Relaxed structures from a DFT study of a Ge dangling bond (backed by two Si and one Ge) near the interface of SiO2 on relaxed Si0.5Ge0.5(001)

They can include metastable forms and reference structures, such as a clean host or a free molecule. Learned potentials proposed many of the starting structures, and made any amorphous part.

A reaction's end (FGe47H4O72Si89, net moment 1 μB), relaxed in r2SCAN:
213
Lattice="11.1006 0 0 0 11.1006 0 0.0499 0.6202 30.3851" pbc="T T T"
O 10.451 5.531 0.132
O 10.958 0.37 0.327
O 5.372 9.188 0.412
O 3.534 10.964 0.45
Ge 6.644 1.161 0.529
Ge 1.688 7.325 0.487
Si 4.698 4.785 0.705
Si 6.619 6.302 0.741
Si 0.966 1.479 0.805
Si 9.932 10.282 0.81
Si 9.525 4.447 0.909
Si 5.854 8.304 1.712
Si 2.712 0.326 1.827
Ge 5.63 2.933 1.918
Si 2.854 5.741 1.882
Ge 0.109 8.571 1.927
Si 8.236 0.164 2.051
Ge 10.976 3.037 2.115
Si 8.198 5.651 2.324
Ge 4.237 7.183 3.232
Ge 4.13 1.591 3.293
Si 1.46 4.383 3.31
Si 6.982 9.741 3.302
Si 1.535 9.898 3.303
Ge 9.735 7.178 3.35
Ge 9.599 1.57 3.464
Si 6.938 4.168 3.55
Ge 5.535 11.179 4.645
Ge 0.04 0.123 4.699
Si 2.79 2.992 4.71
Ge 0.037 5.718 4.719
Ge 5.513 5.677 4.738
Si 2.861 8.532 4.699
Si 8.373 8.523 4.767
Si 8.327 2.919 4.927
Ge 1.436 1.562 6.095
Si 4.118 4.333 6.143
Ge 1.466 7.125 6.094
Ge 6.996 7.075 6.106
Si 4.164 9.878 6.117
Si 9.732 9.882 6.134
Ge 6.934 1.455 6.156
Si 9.738 4.347 6.155
Ge 5.549 2.947 7.507
Ge 0.042 2.968 7.515
Si 2.769 5.692 7.515
Si 8.349 5.683 7.519
Ge 0.043 8.519 7.514
Ge 5.586 8.519 7.49
Si 2.793 11.238 7.491
Si 8.35 11.204 7.527
Ge 4.138 1.541 8.906
Ge 9.713 1.54 8.889
Si 1.431 4.327 8.91
Si 6.99 4.306 8.892
Ge 4.157 7.102 8.875
Ge 9.704 7.098 8.9
Si 1.45 9.882 8.906
Si 6.987 9.862 8.905
Si 8.362 2.949 10.273
Si 2.794 2.97 10.284
Ge 5.562 5.677 10.264
Ge 11.102 5.661 10.29
Si 2.809 8.504 10.283
Si 8.327 8.505 10.278
Ge 0.035 11.239 10.298
Ge 5.583 11.238 10.291
Si 9.686 9.864 11.638
Ge 1.453 1.578 11.699
Ge 7.008 1.567 11.689
Si 4.151 4.328 11.662
Si 9.701 4.291 11.684
Ge 1.44 7.064 11.661
Ge 6.965 7.094 11.671
Si 4.176 9.866 11.665
Si 8.318 5.654 13.027
Ge 11.075 8.473 12.986
Si 2.847 11.248 13.036
Ge 0.033 2.985 13.115
Ge 5.599 3.033 13.054
Si 2.776 5.633 13.077
Ge 5.545 8.495 13.087
Si 8.369 11.225 13.055
Si 1.392 9.867 14.275
Ge 4.259 1.569 14.426
Ge 9.706 6.995 14.403
Si 7.029 9.835 14.422
Ge 9.711 1.55 14.472
Si 6.944 4.431 14.503
Ge 4.08 7.071 14.466
Si 1.457 4.303 14.561
Si 2.628 8.5 15.727
Si 8.324 3.008 15.794
Si 8.388 8.448 15.774
Ge 0.079 11.193 15.784
Ge 5.711 11.233 15.819
Si 2.824 2.854 15.898
Ge 0.056 5.724 15.958
Ge 5.528 5.823 15.956
Ge 3.742 10.24 16.866
Si 2.004 0.835 16.98
Si 10.193 9.38 16.968
Si 0.842 7.725 17.093
Si 7.139 1.552 17.16
Si 4.227 4.253 17.237
Ge 9.793 4.171 17.299
Si 6.939 7.324 17.273
O 8.372 0.891 18.05
O 3.278 5.113 18.333
O 7.601 6.237 18.28
O 6.344 8.477 18.296
H 3.922 9.854 18.326
Si 5.493 2.619 18.42
O 9.783 9.803 18.512
O 1.829 0.737 18.645
O 1.08 7.579 18.739
O 4.348 1.502 18.806
Si 8.773 5.457 19.065
Si 8.901 10.978 19.197
Si 2.913 1.53 19.554
O 2.3 3.009 19.572
Si 2.408 4.587 19.591
O 0.873 5.12 19.569
O 9.842 6.564 19.61
O 6.122 3.106 19.834
Si 0.336 6.647 19.83
Si 6.519 9.099 19.786
O 7.563 10.325 19.841
O 9.827 0.652 20.284
O 5.077 9.629 20.333
O 8.092 4.752 20.358
H 0.074 3.801 20.538
Si 6.657 4.208 20.872
O 5.558 5.395 20.92
O 7.033 7.97 20.85
O 2.987 5.009 21.024
O 3.165 1.036 21.054
O 3.872 7.43 21.107
F 10.78 3.216 21.151
O 0.69 7.1 21.33
Si 4.187 5.916 21.578
Si 4.294 8.92 21.573
Si 10.398 11.422 21.77
O 2.993 9.743 22.034
O 9.957 9.879 21.984
O 0.898 11.454 22.041
Si 2.49 11.278 22.238
O 6.809 3.483 22.294
Si 6.823 7.975 22.462
O 5.403 8.728 22.763
O 9.672 1.226 22.881
Si 0.531 6.877 22.922
O 6.836 6.471 23.035
O 4.178 5.791 23.188
O 7.996 8.729 23.226
O 11.025 5.431 23.288
Si 9.543 9.108 23.326
O 10.576 7.912 23.533
O 3.039 0.656 23.681
O 1.95 7.072 23.657
Si 6.486 3.071 23.818
O 5.076 2.305 23.938
Si 9.193 1.958 24.229
O 9.712 3.459 24.194
O 7.583 1.997 24.31
Si 3.195 6.332 24.362
Si 10.079 4.969 24.515
Si 7.146 5.936 24.538
O 9.611 10 24.634
Si 3.984 1.432 24.745
O 6.523 4.444 24.696
O 8.747 5.87 24.685
O 2.732 5.072 25.243
O 3.949 7.404 25.298
O 3.053 2.481 25.538
O 9.744 1.257 25.583
O 6.53 6.997 25.606
O 4.67 11.542 25.844
O 10.879 5.066 25.909
Si 10.136 10.822 25.877
O 0.643 10.671 26.025
Si 3.134 3.905 26.274
Si 5.187 7.583 26.325
O 5.247 9.142 26.768
O 4.584 4.173 26.934
Si 4.486 10.538 27.117
O 9.456 10.22 27.221
O 2.896 10.295 27.314
Si 1.426 10.918 27.425
O 2.13 3.882 27.514
Si 10.605 5.032 27.491
O 1.367 1.391 27.726
O 4.96 6.689 27.657
O 9.1 5.547 27.821
O 10.794 3.52 28.086
Si 5.147 5.137 28.099
O 0.565 6.053 28.182
Si 1.172 2.873 28.305
O 6.694 4.698 28.257
O 5.008 11.15 28.543
Si 10.142 9.69 28.585
O 0.605 10.155 28.595
O 10.187 8.095 28.768
Si 7.967 5.387 28.96
Si 0.162 7.042 29.403
O 4.399 4.97 29.527
O 7.44 6.787 29.636
H 7.417 2.294 29.677
O 9.316 10.329 29.814
O 1.585 2.858 29.86
O 8.577 4.434 30.141
Si 5.049 11.265 30.182
H 2.769 8.945 30.355

A reaction's end (FGe47H4O72Si89, net moment 1 μB), relaxed in r2SCAN:
213
Lattice="11.1006 0 0 0 11.1006 0 0.0499 0.6202 30.3851" pbc="T T T"
O 10.438 5.543 0.105
O 10.96 0.367 0.328
O 5.379 9.188 0.406
Ge 6.645 1.163 0.526
Ge 1.682 7.321 0.47
O 3.537 10.96 0.454
Si 4.7 4.788 0.708
Si 6.625 6.303 0.738
Si 0.971 1.474 0.804
Si 9.933 10.279 0.808
Si 9.531 4.453 0.9
Si 5.859 8.306 1.707
Si 2.715 0.325 1.83
Ge 5.633 2.935 1.92
Si 2.854 5.747 1.878
Ge 0.112 8.569 1.923
Si 8.238 0.167 2.048
Ge 10.984 3.044 2.105
Si 8.205 5.652 2.321
Ge 4.238 7.19 3.228
Ge 4.132 1.594 3.294
Si 1.463 4.387 3.308
Ge 9.738 7.181 3.35
Si 6.985 9.746 3.3
Si 1.537 9.898 3.302
Ge 9.604 1.578 3.457
Si 6.944 4.172 3.55
Ge 5.539 11.184 4.645
Ge 0.043 0.13 4.696
Si 2.794 2.998 4.71
Ge 0.041 5.723 4.719
Ge 5.517 5.684 4.736
Si 2.865 8.537 4.7
Si 8.377 8.529 4.765
Si 8.333 2.924 4.927
Ge 1.44 1.568 6.096
Si 4.122 4.339 6.143
Ge 1.47 7.129 6.095
Ge 7 7.084 6.107
Si 4.168 9.885 6.119
Si 9.734 9.889 6.133
Ge 6.938 1.461 6.155
Si 9.743 4.354 6.159
Ge 0.051 2.977 7.519
Ge 5.554 2.954 7.508
Si 2.774 5.699 7.516
Si 8.353 5.694 7.521
Ge 0.047 8.526 7.512
Ge 5.592 8.528 7.493
Si 2.799 11.246 7.494
Si 8.353 11.21 7.528
Ge 4.144 1.551 8.911
Ge 9.714 1.552 8.885
Si 1.441 4.336 8.918
Si 6.993 4.316 8.893
Ge 4.161 7.11 8.876
Ge 9.71 7.109 8.905
Si 1.452 9.89 8.905
Si 6.992 9.87 8.912
Si 2.808 2.982 10.296
Si 8.367 2.962 10.274
Ge 5.566 5.688 10.265
Ge 11.107 5.67 10.296
Si 2.813 8.513 10.282
Si 8.333 8.515 10.286
Ge 0.037 11.254 10.29
Ge 5.591 11.252 10.299
Si 9.688 9.892 11.637
Ge 1.451 1.588 11.694
Ge 7.016 1.589 11.697
Si 4.168 4.339 11.679
Si 9.705 4.298 11.691
Ge 1.446 7.072 11.667
Ge 6.973 7.094 11.676
Si 4.178 9.873 11.664
Si 8.325 5.659 13.04
Ge 11.088 8.505 12.973
Si 2.845 11.262 13.026
Ge 0.035 2.989 13.123
Ge 5.627 3.058 13.082
Si 2.781 5.645 13.089
Ge 5.552 8.502 13.08
Si 8.38 11.255 13.065
Si 1.397 9.887 14.281
Ge 4.248 1.587 14.407
Ge 9.713 7.023 14.39
Si 7.027 9.859 14.405
Ge 9.722 1.569 14.509
Ge 4.096 7.079 14.473
Si 1.457 4.296 14.577
Si 6.978 4.443 14.561
Si 2.644 8.518 15.715
Si 8.388 8.48 15.751
Ge 0.09 11.201 15.81
Ge 5.687 11.252 15.78
Si 2.837 2.857 15.911
Si 8.349 3.008 15.871
Ge 0.096 5.809 15.906
Ge 5.532 5.837 15.983
Ge 3.763 10.248 16.861
Si 2.027 0.835 16.993
Si 10.196 9.37 16.966
Si 0.868 7.775 17.098
Si 7.135 1.475 17.153
Si 4.255 4.236 17.256
Si 6.964 7.348 17.259
H 11.08 3.286 17.725
Ge 9.64 3.811 17.783
O 8.31 0.557 17.869
O 7.711 6.262 18.201
O 6.369 8.471 18.312
H 3.968 9.864 18.318
Si 5.551 2.621 18.437
O 3.318 5.035 18.394
O 9.805 9.689 18.537
O 1.868 0.725 18.654
O 1.123 7.684 18.742
O 4.355 1.586 18.888
F 8.957 2.714 19.048
Si 8.817 5.582 19.151
Si 8.903 10.884 19.168
O 0.893 5.23 19.518
Si 2.898 1.562 19.588
O 2.187 2.997 19.626
Si 2.358 4.576 19.622
O 9.883 6.711 19.622
O 6.215 3.213 19.787
Si 0.385 6.736 19.832
Si 6.525 9.077 19.811
O 7.584 10.288 19.905
O 9.862 0.56 20.234
O 5.075 9.601 20.343
O 8.073 4.985 20.466
Si 6.671 4.29 20.884
O 5.508 5.411 20.936
O 7.022 7.934 20.866
O 3.147 1.047 21.083
O 2.941 4.98 21.066
O 3.816 7.42 21.115
O 0.722 7.158 21.349
Si 4.134 5.908 21.594
Si 4.278 8.898 21.578
Si 10.388 11.355 21.738
O 2.994 9.74 22.047
O 9.925 9.832 21.993
O 0.884 11.409 22.037
O 6.807 3.505 22.28
Si 2.48 11.267 22.25
Si 6.804 7.938 22.476
O 9.677 1.229 22.805
O 5.383 8.689 22.769
Si 0.534 6.896 22.932
O 6.816 6.435 23.051
O 4.151 5.797 23.206
O 11.034 5.437 23.272
O 7.971 8.691 23.255
Si 9.514 9.081 23.347
O 10.561 7.899 23.568
O 3.015 0.653 23.698
O 1.937 7.098 23.695
Si 6.489 3.058 23.794
O 5.083 2.281 23.914
O 9.715 3.457 24.102
Si 9.203 1.951 24.164
O 7.594 1.979 24.261
Si 3.182 6.345 24.385
Si 10.079 4.955 24.488
Si 7.141 5.907 24.551
O 9.581 10.006 24.633
Si 3.985 1.431 24.739
O 6.527 4.411 24.706
O 8.745 5.848 24.681
O 2.71 5.086 25.263
O 3.951 7.406 25.321
O 9.777 1.272 25.521
O 3.071 2.497 25.529
O 6.53 6.969 25.622
O 4.673 11.544 25.841
O 10.864 5.01 25.893
Si 10.138 10.837 25.857
O 0.644 10.661 26.008
Si 3.135 3.915 26.277
Si 5.195 7.581 26.339
O 5.263 9.145 26.767
O 4.583 4.195 26.933
Si 4.491 10.536 27.111
O 9.459 10.267 27.216
O 2.899 10.286 27.299
Si 1.43 10.912 27.406
O 2.134 3.876 27.519
Si 10.598 5.012 27.478
O 1.371 1.387 27.701
O 4.968 6.702 27.681
O 9.095 5.529 27.81
O 10.797 3.509 28.092
Si 5.145 5.145 28.108
O 0.552 6.051 28.154
Si 1.176 2.861 28.301
O 6.689 4.694 28.267
O 5.002 11.152 28.54
Si 10.143 9.703 28.57
O 0.61 10.159 28.583
O 10.187 8.104 28.729
Si 7.968 5.381 28.958
Si 0.154 7.046 29.373
O 4.393 4.97 29.533
O 7.447 6.785 29.633
H 7.415 2.297 29.674
O 9.322 10.324 29.81
O 1.595 2.836 29.854
O 8.579 4.43 30.141
Si 5.05 11.265 30.179
H 2.766 8.942 30.344

A reaction's end (FGe47H3O72Si89), relaxed in r2SCAN:
212
Lattice="11.1006 0 0 0 11.1006 0 0.0499 0.6202 30.3851" pbc="T T T"
O 10.449 5.537 0.128
O 10.955 0.37 0.326
O 5.37 9.189 0.415
O 3.534 10.968 0.446
Ge 6.644 1.162 0.528
Ge 1.689 7.329 0.486
Si 4.699 4.784 0.705
Si 6.618 6.303 0.738
Si 0.964 1.481 0.8
Si 9.931 10.283 0.813
Si 9.526 4.45 0.906
Si 5.855 8.305 1.713
Si 2.712 0.331 1.823
Ge 5.631 2.934 1.92
Si 2.855 5.744 1.88
Ge 0.11 8.573 1.929
Si 8.235 0.167 2.052
Ge 10.977 3.041 2.111
Si 8.199 5.653 2.322
Ge 4.237 7.186 3.231
Ge 4.128 1.594 3.293
Si 1.459 4.387 3.309
Si 6.982 9.745 3.303
Si 1.536 9.903 3.301
Ge 9.735 7.181 3.35
Ge 9.6 1.576 3.462
Si 6.939 4.172 3.55
Ge 5.535 11.184 4.645
Ge 0.041 0.129 4.698
Si 2.79 2.997 4.71
Ge 0.037 5.722 4.719
Ge 5.514 5.682 4.739
Si 2.861 8.537 4.698
Si 8.374 8.527 4.767
Si 8.328 2.924 4.927
Ge 1.435 1.568 6.096
Si 4.117 4.338 6.143
Ge 1.465 7.131 6.094
Ge 6.996 7.081 6.107
Si 4.164 9.884 6.118
Si 9.732 9.888 6.133
Ge 6.934 1.462 6.156
Si 9.738 4.353 6.156
Ge 0.043 2.974 7.516
Ge 5.549 2.953 7.508
Si 2.768 5.699 7.515
Si 8.349 5.69 7.52
Ge 0.043 8.526 7.514
Ge 5.587 8.525 7.491
Si 2.794 11.244 7.493
Si 8.351 11.211 7.527
Ge 4.137 1.549 8.908
Ge 9.713 1.548 8.89
Si 1.43 4.335 8.911
Si 6.989 4.313 8.893
Ge 4.156 7.109 8.876
Ge 9.704 7.107 8.901
Si 1.449 9.889 8.908
Si 6.987 9.87 8.905
Si 2.794 2.98 10.286
Si 8.361 2.957 10.274
Ge 5.561 5.685 10.265
Ge 11.101 5.671 10.291
Si 2.808 8.511 10.284
Si 8.327 8.515 10.28
Ge 0.034 11.249 10.3
Ge 5.584 11.247 10.291
Si 9.687 9.875 11.64
Ge 1.453 1.59 11.7
Ge 7.009 1.577 11.691
Si 4.15 4.337 11.666
Si 9.697 4.303 11.686
Ge 1.439 7.071 11.664
Ge 6.963 7.103 11.671
Si 4.175 9.875 11.663
Si 8.314 5.667 13.031
Ge 11.077 8.484 12.986
Si 2.849 11.259 13.034
Ge 0.033 3.001 13.116
Ge 5.598 3.041 13.056
Si 2.774 5.642 13.084
Ge 5.542 8.502 13.085
Si 8.371 11.237 13.06
Si 1.394 9.88 14.272
Ge 4.259 1.578 14.428
Ge 9.708 7.01 14.402
Si 7.026 9.842 14.419
Ge 9.716 1.565 14.475
Si 6.932 4.445 14.507
Ge 4.076 7.085 14.471
Si 1.457 4.31 14.571
Si 2.63 8.521 15.728
Si 8.301 3.009 15.785
Si 8.388 8.463 15.772
Ge 0.09 11.213 15.778
Ge 5.708 11.233 15.816
Si 2.825 2.856 15.903
Ge 0.067 5.765 15.951
Ge 5.51 5.83 15.969
Ge 3.739 10.258 16.872
Si 2 0.854 16.994
Si 10.193 9.41 16.957
Si 0.843 7.766 17.096
Si 7.125 1.553 17.158
Ge 9.774 4.209 17.29
Si 4.21 4.257 17.256
Si 6.957 7.309 17.266
F 10.936 2.961 17.779
O 8.355 0.92 18.074
O 7.662 6.177 18.201
O 6.383 8.439 18.323
H 3.941 9.86 18.327
Si 5.495 2.635 18.418
O 3.251 5.068 18.365
O 9.797 9.841 18.503
O 1.838 0.736 18.653
O 1.062 7.654 18.745
O 4.338 1.552 18.847
Si 8.801 5.474 19.104
Si 8.908 11.001 19.2
O 0.845 5.183 19.521
Si 2.895 1.543 19.58
Si 2.331 4.576 19.613
O 9.828 6.63 19.612
O 2.242 2.997 19.664
O 6.209 3.113 19.796
Si 0.332 6.69 19.823
Si 6.549 9.086 19.802
O 7.587 10.318 19.851
O 9.835 0.666 20.302
O 5.105 9.616 20.344
O 8.098 4.809 20.408
Si 6.661 4.213 20.872
O 5.521 5.358 20.904
O 7.061 7.957 20.867
O 2.925 5.027 21.04
O 3.163 1.008 21.066
O 3.882 7.419 21.092
O 0.674 7.138 21.331
Si 4.157 5.9 21.567
Si 4.309 8.9 21.572
Si 10.398 11.39 21.78
O 3.008 9.715 22.045
O 9.902 9.871 21.998
O 0.899 11.398 22.044
Si 2.496 11.245 22.245
O 6.805 3.467 22.284
Si 6.826 7.941 22.474
O 5.409 8.699 22.77
O 9.728 1.261 22.873
Si 0.524 6.888 22.916
O 6.824 6.428 23.027
O 4.175 5.784 23.18
O 10.994 5.443 23.265
O 7.993 8.67 23.271
Si 9.527 9.095 23.353
O 10.597 7.932 23.565
O 3.033 0.633 23.69
O 1.944 7.053 23.652
Si 6.489 3.045 23.807
O 5.084 2.273 23.928
Si 9.209 1.962 24.227
O 9.707 3.471 24.189
O 7.597 1.974 24.285
Si 3.191 6.318 24.355
Si 10.07 4.983 24.512
Si 7.132 5.911 24.537
O 9.582 10.023 24.636
Si 3.988 1.411 24.744
O 6.528 4.412 24.695
O 8.734 5.872 24.692
O 2.735 5.053 25.233
O 3.933 7.393 25.298
O 3.064 2.467 25.535
O 9.76 1.27 25.584
O 6.508 6.972 25.599
O 4.678 11.527 25.843
O 10.88 5.082 25.9
Si 10.131 10.828 25.881
O 0.637 10.658 26.021
Si 3.14 3.893 26.27
Si 5.172 7.569 26.324
O 5.239 9.127 26.767
O 4.588 4.164 26.933
Si 4.486 10.526 27.117
O 9.452 10.232 27.226
O 2.893 10.293 27.311
Si 1.422 10.914 27.419
O 2.131 3.875 27.505
Si 10.605 5.038 27.484
O 1.357 1.389 27.71
O 4.948 6.679 27.658
O 9.1 5.551 27.815
O 10.792 3.522 28.068
Si 5.145 5.129 28.1
O 0.566 6.054 28.18
Si 1.167 2.87 28.294
O 6.696 4.7 28.253
O 5.008 11.141 28.541
Si 10.14 9.692 28.586
O 0.604 10.158 28.594
O 10.188 8.097 28.759
Si 7.968 5.39 28.956
Si 0.163 7.046 29.4
O 4.4 4.959 29.529
O 7.44 6.789 29.632
H 7.418 2.296 29.676
O 1.577 2.854 29.85
O 9.315 10.325 29.817
O 8.58 4.437 30.136
Si 5.05 11.264 30.181
H 2.769 8.949 30.351

A reaction's end (FGe47H4O72Si89, net moment 1 μB), relaxed in HSE06:
213
Lattice="11.1006 0 0 0 11.1006 0 0.0499 0.6202 30.3851" pbc="T T T"
O 10.456 5.534 0.16
O 10.955 0.363 0.352
O 5.378 9.185 0.425
Ge 6.653 1.157 0.531
Ge 1.697 7.32 0.505
O 3.548 10.961 0.464
Si 4.708 4.795 0.729
Si 0.965 1.476 0.799
Si 6.625 6.304 0.768
Si 9.937 10.273 0.828
Si 9.526 4.45 0.927
Si 5.859 8.308 1.726
Si 2.717 0.333 1.826
Ge 5.641 2.932 1.924
Si 2.863 5.744 1.903
Ge 0.119 8.568 1.944
Si 8.239 0.161 2.061
Ge 10.986 3.037 2.121
Si 8.205 5.653 2.344
Ge 4.242 7.193 3.243
Ge 4.133 1.599 3.297
Si 1.467 4.384 3.321
Si 6.988 9.743 3.312
Si 1.544 9.908 3.308
Ge 9.741 7.184 3.365
Ge 9.604 1.574 3.469
Si 6.944 4.167 3.559
Ge 5.539 11.184 4.646
Ge 0.046 0.129 4.702
Si 2.797 2.999 4.718
Ge 0.043 5.721 4.727
Ge 5.52 5.683 4.74
Si 2.868 8.544 4.705
Si 8.379 8.53 4.777
Si 8.335 2.924 4.934
Ge 1.442 1.568 6.099
Si 4.123 4.342 6.146
Ge 1.473 7.134 6.098
Ge 7.003 7.079 6.111
Si 4.17 9.889 6.123
Si 9.737 9.891 6.138
Ge 6.939 1.46 6.159
Si 9.743 4.354 6.161
Ge 0.05 2.976 7.517
Ge 5.556 2.957 7.507
Si 2.777 5.701 7.516
Si 8.356 5.69 7.523
Ge 0.049 8.529 7.515
Ge 5.594 8.527 7.491
Si 2.8 11.246 7.495
Si 8.357 11.211 7.529
Ge 4.143 1.555 8.908
Ge 9.72 1.55 8.889
Si 1.44 4.338 8.91
Si 6.997 4.314 8.893
Ge 4.163 7.112 8.875
Ge 9.71 7.11 8.902
Si 1.457 9.892 8.907
Si 6.996 9.87 8.905
Si 2.8 2.985 10.284
Si 8.37 2.961 10.271
Ge 5.571 5.689 10.262
Ge 11.111 5.673 10.288
Si 2.814 8.515 10.279
Si 8.334 8.518 10.28
Ge 5.592 11.25 10.285
Ge 0.042 11.252 10.298
Si 9.693 9.878 11.636
Ge 1.458 1.594 11.699
Ge 7.017 1.578 11.684
Si 4.157 4.344 11.66
Si 9.707 4.305 11.679
Ge 1.448 7.077 11.66
Ge 6.973 7.104 11.672
Si 4.181 9.877 11.653
Ge 5.61 3.048 13.043
Si 8.33 5.665 13.025
Ge 11.081 8.486 12.984
Si 2.855 11.257 13.023
Ge 0.038 3.006 13.114
Si 2.784 5.649 13.074
Ge 5.547 8.51 13.078
Si 8.379 11.239 13.051
Si 1.401 9.885 14.266
Ge 4.268 1.576 14.405
Ge 9.718 7.006 14.405
Si 7.038 9.845 14.409
Ge 9.71 1.574 14.468
Si 6.954 4.44 14.497
Ge 4.081 7.095 14.464
Si 1.464 4.328 14.558
Si 2.627 8.527 15.726
Si 8.327 3.024 15.804
Si 8.39 8.46 15.763
Ge 0.088 11.218 15.762
Ge 5.722 11.248 15.8
Si 2.837 2.866 15.865
Ge 5.54 5.84 15.939
Ge 0.068 5.749 15.966
Si 10.191 9.411 16.944
Ge 3.752 10.269 16.853
Si 2.017 0.861 16.953
Si 0.835 7.772 17.093
Si 7.143 1.552 17.161
Si 4.262 4.237 17.193
Ge 9.814 4.179 17.306
Si 6.958 7.318 17.267
O 8.368 0.907 18.066
O 3.324 5.013 18.34
O 7.633 6.227 18.255
O 6.349 8.457 18.292
H 3.937 9.901 18.319
Si 5.511 2.642 18.401
O 9.783 9.829 18.486
O 1.82 0.773 18.614
O 1.046 7.688 18.744
O 4.294 1.623 18.827
Si 8.799 5.47 19.074
Si 8.897 10.979 19.196
O 0.917 5.22 19.452
Si 2.865 1.566 19.559
Si 2.385 4.596 19.579
O 9.849 6.592 19.606
O 2.137 3.011 19.661
O 6.162 3.143 19.793
Si 0.345 6.692 19.811
Si 6.519 9.088 19.776
O 7.561 10.312 19.823
O 9.814 0.634 20.302
O 5.074 9.619 20.309
O 8.104 4.78 20.368
H 0.639 2.953 20.582
Si 6.67 4.22 20.866
O 5.556 5.387 20.939
O 7.025 7.973 20.85
O 3.121 1.04 21.044
O 2.99 5 21.003
O 3.873 7.426 21.089
F 11.041 2.96 21.202
O 0.695 7.082 21.329
Si 4.29 8.918 21.55
Si 4.176 5.914 21.569
Si 10.387 11.415 21.791
O 2.994 9.745 22.01
O 9.957 9.872 22.003
O 0.887 11.43 22.063
Si 2.48 11.269 22.237
O 6.818 3.462 22.271
Si 6.809 7.988 22.459
O 5.389 8.739 22.745
O 9.651 1.197 22.91
Si 0.505 6.849 22.914
O 6.823 6.489 23.035
O 4.14 5.804 23.176
O 7.97 8.755 23.22
O 11.003 5.402 23.282
Si 9.525 9.089 23.329
O 10.522 7.862 23.505
O 3.04 0.644 23.675
O 1.906 7.056 23.681
Si 6.479 3.063 23.794
O 5.096 2.251 23.903
Si 9.2 1.939 24.26
O 7.596 2.038 24.328
O 9.795 3.41 24.258
Si 3.171 6.332 24.363
Si 10.077 4.948 24.523
Si 7.115 5.92 24.525
Si 3.997 1.414 24.733
O 6.455 4.444 24.655
O 8.709 5.793 24.668
O 9.612 9.937 24.661
O 2.747 5.066 25.251
O 3.936 7.402 25.292
O 3.094 2.486 25.521
O 9.707 1.201 25.606
O 6.513 6.98 25.6
O 4.666 11.527 25.843
O 10.861 5.126 25.917
Si 10.12 10.774 25.895
O 0.627 10.638 26.036
Si 3.148 3.898 26.277
Si 5.174 7.575 26.318
O 5.234 9.132 26.763
O 4.58 4.169 26.968
Si 4.48 10.528 27.119
O 9.448 10.183 27.243
O 2.89 10.297 27.317
Si 1.415 10.905 27.425
O 2.122 3.859 27.496
Si 10.597 5.042 27.496
O 1.345 1.381 27.702
O 4.952 6.687 27.651
O 9.098 5.553 27.846
O 10.784 3.517 28.051
Si 5.144 5.146 28.118
O 0.565 6.036 28.21
Si 1.153 2.86 28.282
O 6.691 4.71 28.28
O 5.005 11.132 28.547
Si 10.146 9.675 28.605
O 0.604 10.152 28.605
O 10.203 8.084 28.79
Si 7.966 5.394 28.983
Si 0.169 7.03 29.425
O 4.405 5 29.549
H 7.43 2.294 29.682
O 7.438 6.788 29.663
O 1.556 2.841 29.838
O 9.326 10.315 29.834
O 8.578 4.441 30.16
Si 5.055 11.255 30.185
H 2.778 8.935 30.363
